Relaxed structures from a DFT study of interstitial H in amorphous In-Ga-Zn oxide (In:Ga:Zn = 5:1:3)

They can include metastable forms and reference structures, such as a clean host or a free molecule. Learned potentials proposed many of the starting structures, and made any amorphous part.

A periodic cell (Ga8HIn40O96Zn24, charge +1), relaxed in r2SCAN:
169
Lattice="12.8931 0 0 0 12.8931 0 0 0 12.8931" pbc="T T T"
O 3.787 4.08 0.025
Zn 10.75 12.676 0.023
In 9.651 8.433 0.05
In 5.795 10.291 0.137
In 1.055 10.566 0.08
Zn 2.757 5.712 0.323
In 6.384 6.868 0.27
O 11.748 1.5 0.435
O 1.667 2.438 0.356
O 4.812 12.083 0.612
O 8.892 12.551 0.595
Zn 0.382 3.982 0.746
O 4.286 6.985 0.689
O 2.024 12.233 0.891
Zn 8.124 1.446 1.032
O 0.21 8.959 0.974
O 5.324 2.037 1.117
O 9.548 2.813 1.236
O 6.968 4.721 1.245
O 8.206 7.215 1.18
O 1.087 5.687 1.265
In 9.118 4.969 1.374
In 3.319 2.373 1.6
O 7.284 10.132 1.563
O 4.562 9.65 1.81
Zn 0.96 7.452 1.907
O 10 9.337 1.987
O 10.527 6.35 2.089
In 8.947 11.224 2.186
In 3.68 11.799 2.307
Ga 4.225 7.856 2.372
In 11.164 1.843 2.499
O 12.247 3.75 2.486
Zn 11.87 9.379 2.475
O 7.468 1.263 2.875
O 2.581 3.689 2.972
O 2.503 7.834 2.971
O 3.767 0.869 3.106
Zn 5.602 1.543 3.098
O 5.375 6.544 3.105
O 9.989 0.039 3.192
In 9.105 7.572 3.156
O 0.128 1.196 3.334
In 6.593 4.888 3.293
In 11.984 5.702 3.377
In 6.27 9.839 3.372
O 8.614 5.242 3.515
O 12.536 7.76 3.466
O 2.328 11.182 3.839
In 0.852 3.13 3.865
O 5.407 3.356 4.007
O 11.99 10.652 4.033
O 5.346 11.636 3.979
Ga 8.677 1.383 4.237
O 4.657 8.73 4.238
O 8.341 10.789 4.18
Zn 3.716 4.352 4.281
O 7.349 8.175 4.28
Zn 2.827 9.379 4.343
O 10.29 2.392 4.443
In 0.515 12.325 4.353
O 0.867 5.32 4.589
Zn 2.061 6.808 4.59
Ga 5.431 7.158 4.957
O 10.1 8.171 5.016
In 10.219 11.763 4.989
In 9.34 4.193 5.193
O 11.141 5.218 5.279
O 3.76 6.089 5.299
In 12.234 8.715 5.331
In 3.669 12.205 5.314
Zn 6.722 12.157 5.34
O 7.8 2.793 5.44
O 6.506 5.547 5.462
O 1.513 8.474 5.505
O 8.438 0.188 5.667
O 1.899 0.288 5.755
In 8.354 9.281 5.821
O 0.62 2.986 5.949
O 11.856 12.787 5.85
In 5.882 3.537 6.142
O 3.628 3.503 6.152
O 5.206 0.312 6.259
In 11.83 1.909 6.429
O 3.687 10.328 6.428
Zn 2.324 2.05 6.499
Zn 10.16 6.767 6.47
In 0.107 5.243 6.584
O 5.713 7.928 6.692
O 6.827 10.646 6.69
O 9.649 10.737 6.766
O 12.618 10.088 6.892
Ga 3.512 5.222 6.962
O 12.015 7.163 7.029
Zn 8.197 1.607 7.086
O 8.989 5.233 7.055
In 1.823 9.587 7.212
Ga 5.275 9.672 7.154
In 7.125 6.409 7.319
O 10.073 2.244 7.452
O 8.637 7.971 7.481
O 1.94 5.772 7.649
Zn 12.675 11.998 7.563
O 6.326 2.303 7.786
O 5.181 5.082 7.771
Ga 4.933 1.024 7.917
Zn 8.275 11.647 7.886
Zn 10.983 10.095 7.992
O 3.163 1.484 8.209
O 12.144 4.221 8.163
O 12.673 1.022 8.254
O 1.605 11.402 8.369
In 10.022 4.062 8.602
O 8.433 0.523 8.793
Zn 11.655 7.241 8.943
O 2.084 8.542 8.955
O 5.144 9.812 9.009
In 1.642 0.482 9.209
O 11.316 11.696 9.175
In 10.605 0.814 9.257
O 6.889 6.764 9.358
O 10.772 8.894 9.433
O 5.585 0.303 9.478
In 8.699 8.631 9.523
O 8.141 3.806 9.638
O 8.027 10.631 9.562
In 2.037 6.533 9.727
O 10.284 5.864 9.787
Zn 6.062 11.318 9.763
In 7.008 2.03 9.889
In 5.284 5.19 9.856
Zn 5.522 8.172 9.93
In 0.125 3.625 9.974
O 10.984 2.753 10.107
In 2.008 10.233 10.125
O 2.067 4.452 10.206
O 4.09 6.838 10.226
O 12.835 6.584 10.325
O 5.154 3.237 10.539
H 4.49 0.81 10.621
O 1.154 1.91 10.687
In 8.307 5.652 10.71
Zn 11.479 10.521 10.789
O 1.805 12.21 10.966
O 9.908 0.569 11.246
O 0.27 9.555 11.165
In 3.028 2.948 11.27
O 8.517 7.681 11.341
Ga 11.243 5.73 11.449
In 8.599 11.803 11.354
O 4.043 1.004 11.495
O 6.551 11.736 11.635
O 6.433 5.407 11.668
O 1.952 7.222 11.939
Ga 0.193 7.826 11.869
O 5.727 8.547 11.897
O 12.239 4.212 11.95
Zn 3.689 8.152 12.038
O 3.064 10.048 11.963
O 9.921 10.3 11.961
O 7.217 1.901 12.079
In 10.457 2.749 12.13
O 9.641 4.837 12.209
Zn 3.352 12.123 12.179
O 11.379 7.315 12.384
In 0.71 0.723 12.523
O 12.376 11.867 12.455
Zn 5.802 0.593 12.609
In 5.898 3.592 12.683

A periodic cell (Ga8HIn40O96Zn24, charge +1), relaxed in HSE06:
169
Lattice="12.8931 0 0 0 12.8931 0 0 0 12.8931" pbc="T T T"
O 3.783 4.081 0.001
In 9.66 8.418 0.033
Zn 10.754 12.703 0.014
In 1.039 10.579 0.078
In 6.387 6.864 0.244
In 5.805 10.288 0.17
Zn 2.767 5.722 0.305
O 11.743 1.521 0.431
O 1.659 2.443 0.366
O 4.8 12.067 0.614
O 8.906 12.53 0.608
Zn 0.378 3.999 0.747
O 4.305 6.982 0.695
O 2.018 12.23 0.888
Zn 8.14 1.438 1.011
O 0.22 8.986 0.994
O 5.3 2.063 1.092
O 9.542 2.83 1.193
O 6.952 4.74 1.244
O 1.096 5.702 1.231
O 8.199 7.233 1.152
In 9.098 4.975 1.37
In 3.306 2.404 1.592
O 7.271 10.163 1.602
O 4.572 9.632 1.821
Zn 0.946 7.453 1.909
O 9.998 9.336 1.971
O 10.501 6.34 2.109
In 8.95 11.221 2.205
In 3.674 11.84 2.316
Ga 4.225 7.848 2.378
In 11.156 1.859 2.492
O 12.246 3.769 2.492
Zn 11.866 9.392 2.486
O 7.453 1.26 2.845
O 2.566 3.68 2.992
O 2.501 7.817 2.969
O 3.767 0.902 3.062
Zn 5.596 1.586 3.071
O 5.351 6.546 3.139
In 9.097 7.595 3.136
O 10.002 0.037 3.18
O 0.112 1.208 3.337
In 6.582 4.917 3.293
In 11.95 5.704 3.403
In 6.247 9.836 3.387
O 8.589 5.256 3.511
O 12.524 7.754 3.472
O 2.336 11.195 3.835
In 0.83 3.135 3.864
O 5.425 3.38 4.011
O 12.003 10.676 4.049
O 5.328 11.627 3.991
Ga 8.65 1.401 4.204
O 8.375 10.808 4.191
O 10.2 2.446 4.324
Zn 3.717 4.327 4.295
O 7.375 8.212 4.258
O 4.642 8.727 4.254
Zn 2.799 9.373 4.299
In 0.518 12.351 4.359
O 0.833 5.322 4.605
Zn 2.038 6.804 4.596
Ga 5.371 7.144 4.986
O 10.112 8.17 5.009
In 10.229 11.819 4.995
In 9.321 4.199 5.175
O 11.126 5.199 5.288
O 3.729 6.074 5.315
In 12.236 8.726 5.326
Zn 6.722 12.151 5.349
In 3.673 12.142 5.356
O 7.788 2.811 5.456
O 6.49 5.562 5.477
O 1.507 8.487 5.501
O 8.431 0.213 5.635
O 1.925 0.267 5.743
In 8.382 9.299 5.798
O 0.661 2.971 5.942
O 11.874 12.829 5.874
O 3.654 3.49 6.161
In 5.894 3.557 6.157
O 5.195 0.266 6.288
Zn 10.163 6.759 6.45
Zn 2.368 2.022 6.487
O 3.69 10.306 6.472
In 11.927 1.923 6.568
In 0.103 5.24 6.598
O 5.704 7.919 6.696
O 6.84 10.631 6.683
O 9.659 10.759 6.747
O 12.627 10.071 6.894
Ga 3.504 5.2 6.973
O 12.016 7.142 7.029
Zn 8.215 1.615 7.067
O 8.989 5.232 7.052
In 1.825 9.567 7.221
Ga 5.295 9.662 7.166
In 7.138 6.429 7.307
O 10.105 2.241 7.441
O 8.627 7.994 7.471
Zn 12.686 11.985 7.578
O 1.935 5.751 7.66
O 6.316 2.303 7.788
O 5.17 5.076 7.775
Ga 4.947 1.013 7.928
Zn 8.288 11.642 7.89
Zn 10.981 10.099 7.971
O 12.162 4.139 8.14
O 3.172 1.45 8.213
O 12.703 0.998 8.322
O 1.605 11.385 8.379
In 10.028 4.044 8.592
O 8.44 0.539 8.763
Zn 11.659 7.244 8.942
O 2.071 8.536 8.964
O 5.188 9.798 9.015
In 1.674 0.462 9.233
O 11.304 11.695 9.162
In 10.578 0.792 9.279
O 6.896 6.739 9.344
O 10.767 8.894 9.408
O 5.606 0.305 9.49
In 8.707 8.647 9.507
O 8.166 3.79 9.644
O 8.047 10.639 9.571
In 2.043 6.521 9.732
In 5.303 5.19 9.845
O 10.306 5.831 9.774
Zn 6.077 11.314 9.78
In 7.011 2.033 9.884
Zn 5.52 8.154 9.942
In 0.126 3.588 9.979
O 10.982 2.726 10.113
In 1.978 10.221 10.131
O 2.043 4.443 10.21
O 4.095 6.814 10.22
O 12.841 6.595 10.323
O 5.155 3.25 10.536
H 4.495 0.808 10.618
O 1.18 1.901 10.7
In 8.324 5.647 10.691
Zn 11.459 10.509 10.769
O 1.802 12.195 10.966
O 9.875 0.538 11.242
O 0.251 9.56 11.175
In 3.036 2.955 11.258
O 8.546 7.673 11.301
Ga 11.251 5.735 11.44
In 8.593 11.774 11.395
O 4.03 0.999 11.476
O 6.457 5.402 11.657
O 6.555 11.708 11.657
O 12.236 4.213 11.932
O 1.958 7.235 11.921
Ga 0.2 7.826 11.856
O 5.729 8.554 11.914
O 3.032 10.045 11.958
O 9.917 10.275 11.952
O 7.191 1.896 12.068
In 10.472 2.782 12.13
Zn 3.688 8.17 12.063
O 9.647 4.863 12.209
Zn 3.342 12.11 12.184
O 11.393 7.312 12.385
In 0.716 0.733 12.537
O 12.386 11.895 12.466
Zn 5.771 0.598 12.606
In 5.898 3.6 12.674

A periodic cell (Ga8HIn40O96Zn24, charge +1), relaxed in r2SCAN:
169
Lattice="12.8931 0 0 0 12.8931 0 0 0 12.8931" pbc="T T T"
O 3.85 4.048 0.046
In 9.679 8.503 0.039
In 1.074 10.52 0.025
In 5.651 10.22 0.167
O 11.473 1.374 0.374
In 6.349 6.781 0.433
O 1.444 2.562 0.513
Zn 2.673 5.566 0.557
O 8.773 12.528 0.592
Zn 0.214 4.063 0.697
O 4.744 12.002 0.685
O 4.208 6.857 0.771
O 1.965 12.26 0.793
O 5.98 1.95 1.058
H 11.181 6.559 1.102
O 0.098 9.135 1.102
Zn 7.925 1.357 1.222
O 8.31 7.157 1.165
In 3.359 2.354 1.339
O 9.349 2.749 1.279
O 6.941 4.764 1.278
In 9.096 4.889 1.337
O 0.929 5.732 1.448
O 7.219 10.072 1.551
O 10.721 6.192 1.898
Zn 0.903 7.595 1.875
O 4.512 9.586 1.87
O 9.932 9.324 2.035
In 8.803 11.263 2.248
In 11.093 1.765 2.423
Ga 4.185 7.821 2.402
In 3.612 11.852 2.364
O 12.222 3.67 2.484
Zn 11.792 9.507 2.577
O 2.63 3.663 2.841
O 3.772 0.993 2.867
O 2.454 7.814 2.977
O 7.341 0.832 3.077
Zn 5.588 1.594 3.095
O 5.512 6.658 3.054
O 0.115 1.072 3.216
In 9.029 7.606 3.168
O 10.033 12.784 3.177
In 12.198 5.639 3.344
In 6.686 4.959 3.353
In 6.174 9.844 3.382
O 8.751 5.367 3.476
O 12.446 7.757 3.458
In 0.923 2.968 3.709
O 5.432 3.417 3.919
O 2.274 11.198 3.867
O 5.18 11.615 3.992
Ga 8.587 1.422 4.241
O 10.145 2.399 4.172
Zn 3.687 4.33 4.207
O 11.957 10.684 4.161
O 8.089 10.845 4.223
O 7.294 8.203 4.335
O 4.579 8.736 4.317
Zn 2.746 9.377 4.295
In 0.485 12.342 4.445
O 0.995 5.271 4.607
Zn 2.099 6.811 4.633
Ga 5.47 7.22 4.977
O 10.048 8.214 4.983
In 10.227 11.888 5.083
In 9.477 4.135 5.201
O 11.237 5.224 5.205
O 3.822 6.082 5.247
O 7.768 2.891 5.28
In 12.21 8.702 5.327
Zn 6.731 12.178 5.253
O 6.529 5.604 5.445
O 1.491 8.472 5.511
In 3.666 12.07 5.461
O 8.466 0.238 5.688
O 1.928 0.236 5.831
O 0.726 2.913 5.826
In 8.285 9.355 5.845
O 11.886 0.004 6.003
O 3.688 3.513 6.097
In 5.901 3.59 6.073
O 5.217 0.357 6.172
Zn 10.169 6.791 6.375
Zn 2.411 2.044 6.462
In 0.146 5.193 6.558
O 3.626 10.312 6.639
In 11.997 2.033 6.723
O 5.725 7.952 6.751
O 6.746 10.699 6.778
O 9.58 10.799 6.77
Ga 3.56 5.229 6.915
O 12.577 10.056 6.904
Zn 8.27 1.708 7.001
O 10.037 2.646 7.008
O 9.014 5.325 6.972
O 12.027 7.117 6.996
In 7.168 6.436 7.328
In 1.725 9.504 7.287
Ga 5.252 9.663 7.294
O 8.656 8.027 7.466
O 1.976 5.732 7.612
Zn 12.695 11.997 7.642
O 6.409 2.372 7.684
Ga 5.048 1.065 7.848
O 5.219 5.112 7.753
Zn 10.905 10.096 7.95
Zn 8.115 11.713 7.975
O 12.205 4.004 8.092
O 3.266 1.491 8.162
O 12.754 1.107 8.487
In 10.005 4.105 8.544
O 1.446 11.294 8.557
O 8.613 0.652 8.65
Zn 11.645 7.267 8.885
O 2.148 8.4 8.959
O 11.355 11.643 9.132
In 1.946 0.313 9.231
O 5.006 9.782 9.163
O 5.867 0.358 9.311
In 10.636 0.675 9.347
O 6.921 6.851 9.375
O 10.796 8.91 9.436
O 8.054 4.016 9.458
In 8.697 8.664 9.482
O 8.086 10.636 9.605
O 10.323 5.856 9.746
In 2.049 6.341 9.717
In 7.103 2.098 9.771
In 5.407 5.183 9.831
In 0.097 3.223 9.955
Zn 5.524 8.141 10.048
Zn 5.381 11.53 9.95
O 10.81 2.673 10.082
O 2.001 4.217 10.072
In 2.432 10.054 10.127
O 12.847 6.579 10.217
O 4.085 6.73 10.275
O 3.337 11.974 10.36
O 5.218 3.22 10.519
In 8.356 5.719 10.731
Zn 11.587 10.462 10.715
O 1.317 1.575 10.794
O 0.395 9.496 11.115
O 9.825 0.377 11.225
In 3.133 2.92 11.184
O 8.615 7.747 11.322
Ga 11.3 5.608 11.366
In 8.447 11.692 11.403
O 6.488 5.44 11.686
Ga 0.22 7.744 11.705
O 6.387 11.774 11.659
O 7.664 2.215 11.807
O 12.346 4.168 11.8
In 9.876 2.483 12.043
O 1.891 6.995 11.989
O 5.702 8.431 12.01
Zn 3.63 7.93 12.099
O 3.023 9.84 12.136
O 10.06 10.409 12.053
O 9.671 4.768 12.175
O 12.537 11.925 12.177
Zn 3.328 12.345 12.231
O 3.884 1.339 12.304
O 11.443 7.204 12.418
Zn 5.732 0.522 12.635
In 6.048 3.559 12.603
In 0.577 0.844 12.752
Zn 10.735 12.422 12.802

A periodic cell (Ga8HIn40O96Zn24, charge +1), relaxed in HSE06:
169
Lattice="12.8931 0 0 0 12.8931 0 0 0 12.8931" pbc="T T T"
In 9.666 8.486 0.027
O 3.854 4.029 0.057
In 1.025 10.535 0.057
In 5.691 10.216 0.188
O 11.472 1.396 0.379
In 6.356 6.779 0.379
O 1.422 2.565 0.497
Zn 2.688 5.579 0.53
O 8.778 12.513 0.599
Zn 0.202 4.071 0.711
O 4.717 11.962 0.672
O 4.235 6.856 0.767
O 1.937 12.272 0.789
O 6.028 1.936 1.016
H 11.174 6.538 1.104
O 0.106 9.135 1.135
Zn 7.955 1.352 1.225
O 8.291 7.167 1.153
In 3.308 2.365 1.333
O 9.355 2.767 1.25
O 6.929 4.782 1.275
In 9.078 4.892 1.329
O 0.951 5.73 1.433
O 7.229 10.085 1.571
O 10.716 6.173 1.894
Zn 0.906 7.584 1.896
O 4.551 9.55 1.865
O 9.927 9.303 2.027
In 8.816 11.254 2.255
In 11.091 1.764 2.424
Ga 4.199 7.806 2.405
In 3.617 11.88 2.364
O 12.22 3.678 2.508
Zn 11.779 9.488 2.597
O 3.802 1.01 2.809
O 2.614 3.623 2.883
Zn 5.603 1.639 3.05
O 2.47 7.802 2.98
O 7.349 0.858 3.076
O 5.474 6.639 3.107
O 10.084 12.741 3.147
O 0.101 1.086 3.239
In 9.011 7.616 3.16
In 6.684 4.989 3.354
In 12.176 5.637 3.364
In 6.171 9.842 3.389
O 8.739 5.378 3.468
O 12.45 7.739 3.479
In 0.897 2.975 3.735
O 2.283 11.203 3.839
O 5.463 3.436 3.928
O 5.167 11.612 3.98
O 10.097 2.417 4.124
Zn 3.703 4.312 4.214
O 11.984 10.678 4.174
O 8.081 10.852 4.213
Ga 8.547 1.462 4.263
O 7.307 8.216 4.321
O 4.584 8.746 4.328
Zn 2.746 9.377 4.267
In 0.495 12.344 4.432
O 0.969 5.28 4.628
Zn 2.089 6.813 4.644
Ga 5.433 7.213 5
O 10.056 8.214 4.971
In 10.246 11.917 5.07
In 9.478 4.14 5.201
O 11.23 5.211 5.21
O 7.773 2.911 5.318
O 3.802 6.071 5.269
In 12.228 8.707 5.335
Zn 6.741 12.165 5.256
O 6.525 5.611 5.462
O 1.504 8.49 5.514
In 3.68 12.046 5.464
O 8.48 0.25 5.675
O 1.957 0.229 5.782
O 0.727 2.904 5.84
In 8.307 9.363 5.823
O 11.903 0.009 5.991
O 3.705 3.501 6.102
In 5.909 3.611 6.093
O 5.222 0.311 6.197
Zn 2.426 2.026 6.448
Zn 10.178 6.79 6.352
In 0.143 5.191 6.575
In 12.02 2.02 6.75
O 3.642 10.314 6.654
O 9.603 10.803 6.732
O 5.722 7.945 6.752
O 6.773 10.686 6.76
Ga 3.552 5.209 6.924
O 12.599 10.038 6.916
Zn 8.295 1.713 7.008
O 10.072 2.661 6.988
O 9.023 5.335 6.969
O 12.03 7.106 6.991
In 7.181 6.454 7.319
In 1.751 9.51 7.289
Ga 5.28 9.665 7.29
O 8.639 8.05 7.464
O 1.975 5.713 7.633
Zn 12.684 11.989 7.646
O 6.402 2.363 7.68
O 5.206 5.098 7.759
Ga 5.053 1.053 7.853
Zn 10.911 10.095 7.934
Zn 8.152 11.701 7.967
O 12.226 3.997 8.112
O 3.265 1.46 8.152
O 12.743 1.071 8.485
In 10.027 4.099 8.535
O 8.634 0.656 8.642
O 1.442 11.305 8.556
Zn 11.652 7.261 8.885
O 2.143 8.426 8.974
O 5.088 9.786 9.145
O 11.337 11.638 9.133
In 1.946 0.315 9.235
O 5.862 0.372 9.332
In 10.64 0.667 9.369
O 8.091 3.998 9.435
O 6.914 6.821 9.361
O 10.787 8.9 9.411
In 8.702 8.672 9.478
O 8.135 10.644 9.605
O 10.334 5.839 9.743
In 2.055 6.35 9.725
In 7.104 2.106 9.758
In 5.396 5.187 9.824
In 0.103 3.253 9.988
Zn 5.509 8.134 10.037
Zn 5.363 11.535 9.96
O 10.83 2.661 10.087
O 2.005 4.226 10.113
O 12.86 6.59 10.218
In 2.322 10.072 10.158
O 4.082 6.723 10.265
O 3.309 11.955 10.359
O 5.212 3.235 10.524
In 8.356 5.704 10.696
Zn 11.536 10.445 10.711
O 1.308 1.58 10.782
O 0.348 9.504 11.141
O 9.809 0.378 11.23
In 3.142 2.918 11.193
O 8.619 7.728 11.297
Ga 11.279 5.616 11.375
In 8.447 11.689 11.406
O 6.5 5.426 11.668
Ga 0.217 7.741 11.705
O 6.395 11.757 11.67
O 7.684 2.256 11.766
O 12.332 4.188 11.805
In 9.865 2.499 12.028
O 1.897 7.019 11.982
O 5.69 8.445 12.008
O 10.025 10.382 12.049
Zn 3.619 7.977 12.133
O 2.944 9.859 12.142
O 9.654 4.785 12.17
O 12.515 11.938 12.2
Zn 3.301 12.323 12.233
O 3.857 1.331 12.31
O 11.44 7.207 12.418
Zn 5.696 0.502 12.642
In 6.062 3.556 12.595
In 0.562 0.851 12.74
Zn 10.721 12.452 12.816

A periodic cell (Ga8HIn40O96Zn24, charge +1), relaxed in r2SCAN:
169
Lattice="12.8931 0 0 0 12.8931 0 0 0 12.8931" pbc="T T T"
O 3.835 4.066 0.03
In 9.696 8.535 0.004
In 1.084 10.54 0.012
In 5.668 10.248 0.156
O 11.456 1.386 0.394
In 6.374 6.824 0.375
Zn 2.679 5.591 0.546
O 1.422 2.549 0.613
O 8.781 12.566 0.584
Zn 0.224 4.083 0.691
O 4.75 12.025 0.674
O 4.235 6.879 0.752
O 1.971 12.273 0.793
O 5.974 1.975 1.076
H 11.177 6.585 1.099
O 8.318 7.189 1.146
O 0.109 9.14 1.075
Zn 7.927 1.385 1.246
In 3.377 2.368 1.336
O 9.353 2.78 1.323
O 6.937 4.804 1.251
In 9.096 4.921 1.307
O 0.942 5.747 1.459
O 7.228 10.102 1.548
O 10.719 6.218 1.897
Zn 0.926 7.618 1.869
O 4.529 9.604 1.86
O 9.945 9.361 2.002
In 8.811 11.3 2.236
Ga 4.193 7.84 2.384
In 3.618 11.866 2.355
In 11.091 1.8 2.452
O 12.22 3.69 2.484
Zn 11.806 9.52 2.552
O 2.671 3.687 2.846
O 3.779 1.005 2.874
O 2.47 7.834 2.976
O 7.369 0.892 3.112
Zn 5.596 1.591 3.111
O 5.474 6.662 3.079
In 9.043 7.649 3.136
O 0.109 1.078 3.211
O 9.998 12.855 3.224
In 6.655 4.986 3.314
In 12.223 5.663 3.326
O 8.722 5.391 3.433
O 12.454 7.782 3.439
In 6.185 9.863 3.376
In 0.948 2.967 3.661
O 5.475 3.417 3.945
O 2.283 11.204 3.856
O 5.199 11.64 3.989
O 11.948 10.696 4.136
Zn 3.713 4.331 4.228
O 8.13 10.843 4.212
Ga 8.654 1.398 4.284
O 10.223 2.408 4.303
O 7.301 8.208 4.306
O 4.598 8.762 4.323
Zn 2.764 9.39 4.312
In 0.491 12.344 4.433
O 1.004 5.3 4.602
Zn 2.123 6.825 4.633
Ga 5.472 7.23 4.98
O 10.052 8.201 4.966
In 9.439 4.218 5.091
In 10.23 11.859 5.093
O 11.23 5.243 5.177
O 3.839 6.091 5.263
In 12.211 8.705 5.316
Zn 6.736 12.179 5.261
O 7.846 2.871 5.376
O 6.565 5.605 5.437
O 1.492 8.48 5.505
In 3.67 12.085 5.454
O 8.466 0.21 5.718
O 1.937 0.258 5.8
O 0.734 2.934 5.781
In 8.289 9.329 5.833
O 11.901 12.877 5.988
O 3.712 3.517 6.104
In 5.939 3.592 6.081
O 5.22 0.334 6.214
Zn 10.183 6.778 6.38
Zn 2.4 2.064 6.455
In 0.155 5.201 6.542
O 3.616 10.31 6.613
In 12.033 2.017 6.678
O 5.747 7.95 6.75
O 6.74 10.671 6.748
O 9.564 10.769 6.773
Ga 3.573 5.228 6.922
O 12.565 10.066 6.889
O 9.059 5.245 6.963
O 12.036 7.12 6.987
Zn 8.233 1.646 7.058
In 7.185 6.411 7.324
In 1.71 9.518 7.282
Ga 5.237 9.659 7.275
O 10.112 2.235 7.423
O 8.688 7.972 7.44
O 1.984 5.734 7.606
O 6.385 2.37 7.7
Zn 12.693 12.025 7.651
O 5.241 5.122 7.752
Ga 5.005 1.089 7.867
O 12.191 4 8.047
Zn 10.912 10.127 7.957
Zn 8.076 11.648 7.968
O 3.229 1.528 8.16
O 12.853 1.144 8.459
O 1.435 11.3 8.548
In 10.029 4.063 8.552
O 8.431 0.55 8.742
Zn 11.653 7.289 8.874
O 2.143 8.409 8.949
O 4.988 9.806 9.144
O 11.312 11.725 9.103
In 1.92 0.337 9.232
In 10.531 0.774 9.23
O 5.717 0.429 9.401
O 6.94 6.866 9.364
O 10.803 8.931 9.43
O 8.072 3.988 9.459
In 8.711 8.627 9.469
O 8.047 10.574 9.597
O 10.338 5.851 9.731
In 2.047 6.352 9.711
In 7.063 2.089 9.796
In 5.406 5.211 9.829
In 0.106 3.208 9.938
O 2.006 4.224 10.046
Zn 5.534 8.172 10.024
Zn 5.349 11.55 9.95
O 10.855 2.698 10.143
In 2.416 10.065 10.12
O 12.851 6.609 10.209
O 4.089 6.76 10.267
O 3.295 11.986 10.368
O 5.217 3.253 10.519
In 8.379 5.696 10.715
Zn 11.594 10.539 10.691
O 1.332 1.596 10.834
O 0.386 9.527 11.1
O 9.83 0.405 11.181
In 3.144 2.93 11.158
O 8.631 7.725 11.318
In 8.451 11.728 11.33
Ga 11.325 5.619 11.351
O 6.399 11.796 11.644
O 6.505 5.449 11.665
Ga 0.22 7.774 11.7
O 7.652 2.228 11.832
O 12.409 4.213 11.789
O 1.889 7.014 11.989
O 5.718 8.467 11.982
O 10.053 10.444 12.017
In 9.878 2.474 12.06
Zn 3.634 7.948 12.084
O 3.024 9.845 12.126
O 9.695 4.763 12.168
O 12.538 11.944 12.176
Zn 3.328 12.385 12.227
O 3.9 1.37 12.307
O 11.447 7.219 12.409
Zn 5.751 0.548 12.631
In 6.036 3.58 12.606
In 0.566 0.863 12.771
Zn 10.725 12.447 12.768
